Relaxed structures: amorphous Zn45Ge26In18Ga11 oxide

A learned potential made each cell by melting and quenching, and DFT then relaxed it at 0 K.

A cell of the glass, with its volume free (Ga5Ge11In7O59Zn19), relaxed in r2SCAN+rVV10:
101
Lattice="10.875 0 0 0 10.875 0 0 0 10.875" pbc="T T T"
Zn 0.018 5.091 0.336
Ge 7.36 5.35 0.336
O 5.306 1.446 0.388
Zn 2.259 3.546 0.447
O 8.998 4.608 0.377
O 3.668 7.951 0.387
Zn 0.955 10.542 0.403
In 9.861 7.896 0.481
Zn 6.935 0.213 0.79
Zn 9.484 2.678 0.753
O 7.963 7.021 1.022
Ga 3.686 0.92 1.161
O 2.745 5.312 1.155
O 5.897 5.44 1.444
O 9.075 9.555 1.485
In 1.848 7.33 1.583
O 6.34 9.44 1.616
O 2.693 2.346 1.835
O 8.288 1.394 1.893
O 0.084 3.419 1.903
O 1.183 9.246 1.895
O 10.788 6.423 2.04
O 0.677 0.769 2.455
Zn 7.717 8.331 2.49
O 3.624 10.657 2.573
In 9.656 0.01 2.903
O 7.363 3.753 3.022
Ga 3.095 4.94 2.974
Ge 1.197 2.406 3.113
O 3.08 6.761 3.2
Zn 5.359 10.104 3.15
O 5.82 1.183 3.33
Ge 7.316 2.063 3.263
Ga 5.993 4.973 3.271
O 4.501 3.914 3.447
Ga 1.912 10.256 3.382
In 10.577 4.955 3.507
O 1.697 4.087 3.749
Zn 4.15 2.082 3.945
O 8.205 8.356 4.271
O 2.283 1.369 4.354
O 10.64 2.692 4.368
O 5.581 6.394 4.364
O 8.363 1.331 4.537
O 8.774 5.373 4.486
Ga 3.897 7.706 4.506
O 10.751 10.053 4.461
O 5.355 8.996 4.744
O 2.579 9.107 4.674
O 0.404 6.58 4.859
Zn 9.874 7.849 4.931
Zn 6.965 7.338 5.3
Ge 9.54 2.188 5.605
O 6.759 3.619 5.816
O 4.477 2.052 5.905
Ge 8.164 4.733 5.98
O 3.11 6.994 6.13
Ge 10.569 10.314 6.203
Ge 1.4 6.294 6.266
Ge 5.503 9.58 6.448
In 2.697 1.06 6.458
O 9.266 3.549 6.673
O 1.499 4.666 6.748
O 9.623 8.938 6.659
O 9.909 0.969 6.78
O 7.803 6.192 6.831
Zn 2.488 8.95 6.784
O 6.852 10.547 6.841
Ge 5.455 3.09 6.881
O 3.994 10.295 6.897
O 1.256 10.455 6.936
O 5.782 7.896 7.12
O 4.605 4.492 7.416
Zn 4.504 6.446 7.454
O 0.817 7.413 7.512
O 2.188 2.129 8.118
O 5.723 2.121 8.415
In 2.647 4.152 8.387
Zn 7.265 7.208 8.351
Zn 10.15 8.358 8.415
Zn 6.547 0.155 8.623
O 2.85 8.808 8.751
O 3.334 6.078 9.004
Zn 1.82 7.268 9.2
Zn 0.73 2.036 9.273
O 8.479 8.164 9.473
O 5.505 9.585 9.755
O 1.05 3.923 9.909
O 6.353 6.363 9.942
O 7.725 0.618 9.992
O 10.767 9.449 9.97
Zn 9.361 10.698 10.023
Ge 5.504 2.78 10.093
Ge 3.791 9.316 10.1
O 4.008 3.695 10.194
O 6.888 3.724 10.428
O 10.586 1.292 10.632
O 0.637 6.865 10.574
Zn 6.756 8.341 10.743
O 2.897 10.785 10.682
In 4.395 5.924 10.816

A cell of the glass, with its volume free (Ga4Ge11In8O59Zn19), relaxed in r2SCAN+rVV10:
101
Lattice="10.7155 0 0 0 10.7155 0 0 0 10.7155" pbc="T T T"
O 1.631 3.315 0.037
O 8.091 9.639 0.035
Zn 0.846 1.403 0.137
O 4.852 9.589 0.115
O 0.158 10.217 0.113
O 9.591 1.821 0.361
O 8.056 7.046 0.389
Zn 1.132 5.277 0.497
O 5.354 6.785 0.509
Zn 6.632 8.522 0.804
Ga 6.356 2.997 0.876
O 2.521 0.692 1.017
Zn 3.349 3.083 0.991
O 10.064 4.702 0.99
Ga 9.545 9.292 1.095
Zn 5.644 0.269 1.251
Zn 8.201 5.405 1.409
O 4.918 2.038 1.831
Ge 5.051 5.805 1.929
O 3.521 5.011 1.964
Ge 9.188 1.669 2.092
O 6.301 4.615 2.068
O 2.144 8.709 2.084
O 7.62 2.384 2.309
O 6.453 9.618 2.417
O 9.238 10.689 2.443
Ge 2.41 10.417 2.464
O 1.111 6.042 2.589
O 10.102 8.35 2.632
Zn 10.312 4.465 3.003
Ge 0.984 7.735 3.032
O 10.37 2.46 3.122
O 2.445 2.776 3.065
O 5.34 6.841 3.342
O 8.511 5.097 3.396
O 3.918 10.523 3.364
O 1.236 0.359 3.65
Zn 7.151 3.699 3.723
In 2.447 4.833 3.732
In 4.228 1.827 3.843
Zn 10.266 10.031 3.945
In 5.517 9.345 4.18
Ge 1.168 2.244 4.359
O 5.606 3.095 4.696
O 0.781 4.062 4.673
O 1.204 8.106 4.709
Ge 5.066 6.404 5.048
Zn 8.568 5.72 5.165
O 3.806 5.213 5.277
O 2.754 2.062 5.521
O 4.399 7.973 5.456
O 7.157 8.973 5.525
O 8.15 1.35 5.608
O 9.698 9.814 5.721
O 5.321 0.295 5.761
O 0.15 1.586 5.777
O 6.578 6.172 5.914
Zn 6.447 2.024 6.125
O 9.969 6.496 6.117
Zn 2.497 7.992 6.117
Ge 8.087 10.388 6.141
O 8.4 3.984 6.152
Zn 3.996 3.452 6.371
O 2.883 9.854 6.623
Ga 9.528 2.613 6.686
Zn 10.116 8.254 6.753
In 1.364 0.453 7.039
Ge 4.5 10.337 7.197
Ga 0.131 5.447 7.295
O 1.792 6.463 7.329
O 5.734 3.243 7.437
Zn 7.051 4.67 7.356
In 6.76 7.905 7.409
O 0.241 3.661 7.59
O 7.436 10.442 7.758
O 0.363 9.461 7.922
O 3.072 4.014 8
O 5.08 8.905 8.043
O 8.698 8.129 8.194
O 4.233 0.858 8.414
O 8.993 2.149 8.444
Ge 2.935 5.675 8.484
O 4.542 6.367 8.483
O 7.211 6.151 8.634
Zn 1.675 3.003 8.792
O 1.585 1.111 8.976
O 9.871 5.561 8.974
Zn 5.28 2.347 9.093
In 8.159 0.566 9.531
Ge 8.868 6.961 9.514
Ge 0.691 9.063 9.6
O 2.425 9.063 9.61
Zn 5.902 5.28 9.812
In 9.435 3.659 9.904
In 4.076 7.911 9.912
Zn 3.335 0.077 10.008
O 2.411 6.17 10.09
O 10.415 7.777 10.308
O 6.486 1.431 10.441
O 4.868 3.715 10.441
O 7.522 4.146 10.555

A cell of the glass, with its volume free (Ga5Ge11In7O59Zn19), relaxed in r2SCAN+rVV10:
101
Lattice="10.7729 0 0 0 10.7729 0 0 0 10.7729" pbc="T T T"
O 5.494 0.037 0.201
Zn 10.548 2.771 0.314
O 10.396 4.789 0.293
Zn 7.6 0.716 0.395
O 3.045 9.301 0.435
O 2.916 5.797 0.513
Zn 0.95 6.086 0.508
Ga 3.763 0.194 0.659
O 4.514 3.602 0.728
Zn 8.626 5.212 0.779
In 4.124 7.611 0.89
O 10.038 9.286 1.01
Ge 6.128 3.264 1.262
O 9.162 1.799 1.352
O 1.498 2.911 1.388
O 8.05 7.014 1.377
In 1.314 8.895 1.525
O 7.131 4.551 1.849
O 7.664 10.133 1.785
In 3.164 4.351 2.142
Zn 9.652 0.034 2.227
O 0.935 0.05 2.238
O 3.482 1.136 2.279
O 0.307 7.079 2.339
Ge 1.729 1.571 2.468
O 2.819 7.729 2.537
O 5.583 8.116 2.514
O 6.329 2.091 2.617
Zn 6.565 6.3 2.676
Zn 9.18 7.735 2.828
Ge 6.531 9.61 2.962
Zn 8.443 2.359 3.108
O 1.636 4.852 3.411
O 4.635 5.771 3.395
O 5.145 10.548 3.518
Ge 4.854 1.588 3.585
O 4.005 3.156 3.71
Ge 1.146 6.472 3.785
Ga 4.082 7.5 3.9
O 9.058 0.732 3.976
O 1.175 2.125 4.027
O 7.937 6.548 4.071
O 10.138 8.951 4.121
O 9.023 3.779 4.292
O 7.475 9.341 4.434
Zn 0.237 3.857 4.556
O 2.282 7.389 4.868
Zn 4.589 4.488 5.017
Ge 8.092 5.094 5.03
O 0.003 5.99 5.04
Zn 1.166 9.158 5.008
O 2.566 10.584 4.985
Ge 9.2 10.21 5.186
O 5.166 1.531 5.367
O 4.809 8.237 5.386
Ga 1.396 1.189 5.637
O 6.454 4.645 5.624
In 4.391 10.25 5.844
Zn 6.751 8.392 6.011
O 0.111 10.658 5.956
O 0.767 2.878 6.343
O 2.937 4.804 6.253
Zn 9.89 7.214 6.326
Zn 6.808 1.355 6.363
O 8.788 8.843 6.518
O 8.742 5.591 6.624
O 8.599 0.604 6.678
In 2.132 6.729 6.936
O 0.795 8.241 6.948
O 6.189 10.244 6.931
Ge 1.726 3.978 7.276
O 2.252 0.751 7.46
O 6.265 7.184 7.541
O 7.255 2.821 7.686
In 7.002 5.159 7.749
Zn 1.016 10 7.714
O 0.786 5.313 7.927
Ga 8.666 9.943 8.058
Zn 8.961 1.937 8.185
O 4.12 9.176 8.202
O 4.716 1.536 8.55
O 3.46 6.51 8.502
Ge 4.824 7.586 8.461
O 2.599 3.36 8.712
Ge 2.951 1.619 8.812
O 5.354 4.494 8.864
Ga 5.994 2.809 9.037
Zn 9.97 4.757 9.039
O 10.385 10.18 8.988
In 5.678 10.413 8.97
O 10.258 2.812 9.146
O 7.702 0.279 9.229
O 8.634 8.364 9.292
O 8.166 5.455 9.51
Zn 3.708 4.868 9.746
O 5.528 7.547 10.127
Ge 10.138 8.799 10.108
O 2.521 1.024 10.343
Zn 7.47 7.204 10.291
O 0.761 7.755 10.263
O 6.881 2.534 10.629

A cell of the glass, with its volume free (Ga4Ge11In8O59Zn19), relaxed in r2SCAN+rVV10:
101
Lattice="10.9405 0 0 0 10.9405 0 0 0 10.9405" pbc="T T T"
O 7.541 5.163 0.001
O 6.823 0.609 0.169
Ge 7.555 8.635 0.438
O 9.099 7.762 0.506
O 10.349 10.314 0.519
Ga 7.395 2.338 0.625
Zn 1.14 3.19 0.614
O 3.88 1.182 0.84
In 9.523 5.651 0.775
Zn 4.376 8.138 0.882
O 5.892 3.357 0.993
O 2.841 3.82 1.047
Zn 1.47 7.687 1.12
O 3.121 6.629 1.172
O 0.328 1.516 1.391
Zn 5.474 0.181 1.511
O 1.796 9.501 1.572
O 10.763 4.205 1.788
In 6.35 5.223 1.805
Ge 0.511 10.715 1.943
O 0.054 6.815 2.086
O 7.424 9.267 2.064
O 4.678 9.55 2.24
In 4.146 2.794 2.291
O 8.212 2.133 2.362
Zn 9.68 8.356 2.364
O 5.513 6.981 2.502
Zn 10.062 2.544 2.624
O 8.256 5.533 2.558
Ga 3.619 6.126 2.972
O 5.61 1.406 3.072
O 10.318 9.991 3.106
Ga 0.467 5.324 3.193
Ga 6.062 8.63 3.177
Zn 2.937 9.622 3.219
O 1.693 0.323 3.329
O 4.856 4.635 3.312
Ge 7.194 1.686 3.778
O 2.163 5.208 3.782
O 3.219 7.683 3.862
O 3.065 2.582 4.118
O 8.799 7.858 4.066
Ge 8.627 6.128 4.187
O 0.147 2.584 4.274
O 7.736 0.187 4.476
Ge 1.636 1.656 4.459
O 10.138 5.286 4.596
Zn 9.3 9.763 4.712
O 7.343 3.073 4.873
O 5.842 8.879 4.978
Zn 5.838 4.356 5.054
O 3.003 9.893 5.235
Zn 2.754 4.137 5.33
O 7.301 5.792 5.301
In 3.991 8.138 5.672
Zn 10.555 3.509 5.979
O 0.046 10.051 6.103
O 1.833 1.197 6.196
In 6.593 10.409 6.182
Ge 1.747 10.378 6.346
O 4.44 4.139 6.417
O 5.986 1.414 6.54
O 9.693 1.584 6.61
O 1.351 4.004 6.626
O 8.562 9.726 6.567
In 7.782 2.432 7.026
Zn 8.059 5.627 7.035
Ge 9.713 10.883 7.238
O 9.159 4.102 7.327
O 4.356 7.088 7.297
Zn 4.851 2.477 7.652
O 2.322 9.348 7.667
Zn 3.857 5.319 7.835
O 6.161 9.628 8.118
Zn 1.731 3.356 8.345
O 8.041 0.826 8.471
O 6.557 3.562 8.487
O 7.162 6.415 8.47
O 10.526 10.566 8.767
In 5.497 7.815 8.852
O 3.414 2.596 9.005
O 2.36 5.238 9.061
O 5.107 0.695 9.175
Zn 9.787 3.853 9.184
Zn 0.932 6.367 9.319
Ge 6.783 10.887 9.347
Ge 2.309 9.377 9.427
Ge 6.607 5.025 9.456
O 0.474 2.789 9.71
O 4.944 5.586 9.661
O 2.221 0.144 9.841
O 10.236 5.632 9.786
O 1.004 8.226 9.968
O 3.783 8.641 9.976
Zn 10.061 9.047 10.035
O 7.993 9.581 9.971
Ge 3.67 1.192 10.055
In 10.261 1.101 10.308
O 8.889 2.687 10.567
Zn 3.386 5.118 10.752
O 6.112 7.806 10.887

A cell of the glass, with its volume free (Ga5Ge11In7O58Zn18), relaxed in r2SCAN+rVV10:
99
Lattice="10.7587 0 0 0 10.7587 0 0 0 10.7587" pbc="T T T"
O 7.875 0.143 0.145
O 6.679 2.451 0.1
Ge 5.765 3.943 0.085
O 1.612 5.411 0.274
O 3.762 7.402 0.283
O 10.074 8.757 0.262
O 4.087 3.753 0.483
Ga 3.203 0.727 0.668
O 4.984 0.57 0.79
O 10.436 1.001 1.097
Ge 8.689 1.479 1.114
O 6.179 5.332 1.076
Zn 7.871 6.344 1.09
O 2.119 10.005 1.072
O 1.112 7.516 1.734
O 5.253 8.666 1.677
O 10.674 4.54 1.898
Ge 10.259 8.306 1.914
Zn 3.175 8.515 1.905
O 2.704 1.784 2.143
O 8.28 2.951 2.147
Ge 1.197 5.749 2.213
Zn 6.08 10.349 2.189
Zn 4.658 5.091 2.314
O 8.995 7.185 2.426
In 0.901 0.545 2.679
O 7.801 0.605 2.698
O 5.296 3.242 2.805
O 2.849 5.439 2.801
O 10.284 9.611 3.103
Ga 6.845 2.197 3.225
Ge 3.95 2.173 3.339
Zn 5.848 7.672 3.276
Zn 9.617 3.76 3.381
O 5.159 0.867 3.637
O 10.714 2.125 3.832
O 5.364 6.017 3.917
O 0.659 6.126 3.904
O 3.109 8.28 3.917
O 6.701 9.239 3.887
O 2.079 0.153 4.294
Zn 9.616 6.645 4.281
In 8.579 10.085 4.386
O 8.558 5.035 4.526
O 3.198 2.876 4.73
Zn 6.556 4.774 4.789
In 2.683 6.261 4.758
O 7.112 2.803 4.941
Zn 5.504 10.211 5.043
Ge 2.593 9.481 5.135
O 9.109 8.186 5.394
Ge 0.034 1.858 5.568
O 9.738 0.429 5.786
O 7.039 0.224 6
O 3.903 10.3 6.094
O 10.565 3.485 6.185
O 1.329 8.907 6.221
In 3.292 1.587 6.348
Zn 8.943 4.539 6.386
O 1.59 5.789 6.443
O 3.686 7.487 6.401
O 5.494 5.317 6.541
O 6.461 8.102 6.461
Ge 6.935 1.927 6.594
O 1.253 1.278 6.734
O 5.24 2.411 6.789
Ge 8.222 7.801 6.845
Ge 5.19 6.996 7.09
Zn 0.173 10.219 7.068
Zn 1.324 4.115 7.228
O 8.053 3.112 7.304
O 8.402 6.165 7.428
Zn 1.883 7.408 7.369
O 3.083 3.233 7.712
Ga 4.78 4.034 7.667
Zn 6.691 9.99 7.793
O 8.46 9.047 8.053
O 6.875 1.146 8.423
O 5.514 7.039 8.801
O 3.266 5.43 8.884
O 0.117 10.379 8.945
O 0.649 3.549 9.109
O 6.016 4.266 9.087
Zn 7.269 6.147 9.13
Zn 7.775 2.894 9.165
O 1.651 7.749 9.227
O 5.586 9.751 9.407
In 0.25 1.467 9.708
In 2.65 3.58 9.819
O 2.344 1.513 10.027
Zn 8.499 9.196 10.045
Ga 6.197 0.65 10.139
Ge 2.629 6.544 10.052
O 9.26 2.5 10.343
O 8.51 5.284 10.312
Zn 1.042 9.289 10.261
Ga 5.461 8.211 10.497
In 10.273 4.44 10.619
O 7.273 7.739 10.591

A cell of the glass, with its volume free (Ga4Ge11In8O59Zn19), relaxed in r2SCAN+rVV10:
101
Lattice="10.8828 0 0 0 10.8828 0 0 0 10.8828" pbc="T T T"
Zn 0.703 4.885 0.103
Ge 9.477 0.714 0.184
O 2.271 3.895 0.412
O 3.438 6.476 0.464
O 3.701 1.281 0.608
Ga 4.792 7.842 0.572
Zn 7.802 8.768 0.634
O 1.319 9.322 0.578
Ga 9.211 3.319 0.844
O 10.77 1.767 0.908
O 5.188 4.143 0.871
Zn 1.97 2.034 1.016
O 7.785 4.638 1.046
O 4.335 9.599 0.99
Ge 3.569 4.812 1.12
O 8.993 10.376 1.285
O 10.327 4.866 1.665
O 8.946 7.493 1.745
O 6.174 1.566 1.881
Ge 8.83 5.775 2.045
Ge 1.409 9.418 2.336
O 6.923 9.431 2.324
In 4.512 0.263 2.407
Zn 6.517 3.52 2.41
O 5.223 7.278 2.36
Zn 7.784 0.669 2.517
O 8.709 2.528 2.588
O 3.247 4.954 2.848
O 1.645 2.532 2.875
O 2.019 7.827 2.929
O 2.324 10.797 2.906
Zn 10.529 2.127 3.128
Zn 3.592 6.791 3.368
Ge 5.908 8.496 3.461
In 8.863 8.748 3.54
O 0.045 9.238 3.472
O 8.137 5.459 3.574
O 4.045 1.601 3.88
In 1.54 4.327 4.001
O 4.742 9.675 4.025
O 8.348 10.714 4.195
Ge 2.285 1.446 4.291
O 6.227 3.825 4.257
O 10.482 3.819 4.476
Ga 0.899 7.632 4.511
O 7.156 7.867 4.524
O 0.47 1.109 4.603
Zn 8.449 3.732 4.562
O 9.944 7.36 4.931
In 6.404 5.82 5.025
O 4.647 6.944 4.983
Zn 4.706 2.963 5.07
O 1.801 6.063 5.075
O 2.539 2.998 5.409
Zn 3.468 9.478 5.459
Zn 0.719 10.383 5.745
O 2.581 0.353 5.829
Ge 8.57 0.436 5.829
O 8.681 2.177 5.834
Zn 10.665 2.598 5.926
O 1.658 8.641 5.887
Zn 3.467 5.836 6.096
O 8.055 5.244 6.16
Ge 9.182 6.551 6.33
O 9.927 10.469 6.548
O 4.957 4.656 6.553
O 4.939 2.016 6.952
O 7.474 10.652 7.014
O 10.559 5.909 7.249
O 4.436 9.464 7.163
O 8.464 7.802 7.366
In 2.576 1.786 7.464
O 0.573 2.162 7.529
In 5.661 0.2 7.626
O 3.122 6.848 7.72
In 1.12 7.342 7.71
Ge 4.89 3.575 7.944
O 5.866 7.216 7.996
Ge 4.337 8.028 8.168
Zn 9.289 9.587 8.179
O 3.295 3.396 8.582
O 0.211 8.869 8.614
Ge 7.385 7.498 8.89
Zn 10.425 2.334 9.014
O 2.563 0.31 9.086
Zn 9.904 5.561 9.077
O 6.083 3.599 9.244
O 8.081 5.945 9.328
O 10.119 0.396 9.468
Zn 0.98 10.289 9.537
O 5.471 0.367 9.644
O 7.967 9.022 9.586
O 3.735 8.577 9.735
O 0.769 6.377 9.776
O 10.103 3.852 10.056
Ga 3.827 10.601 10.331
Zn 6.592 5.207 10.447
O 6.346 7.25 10.647
Zn 1.892 7.613 10.69
O 8.202 1.94 10.778
In 5.724 2.115 10.777
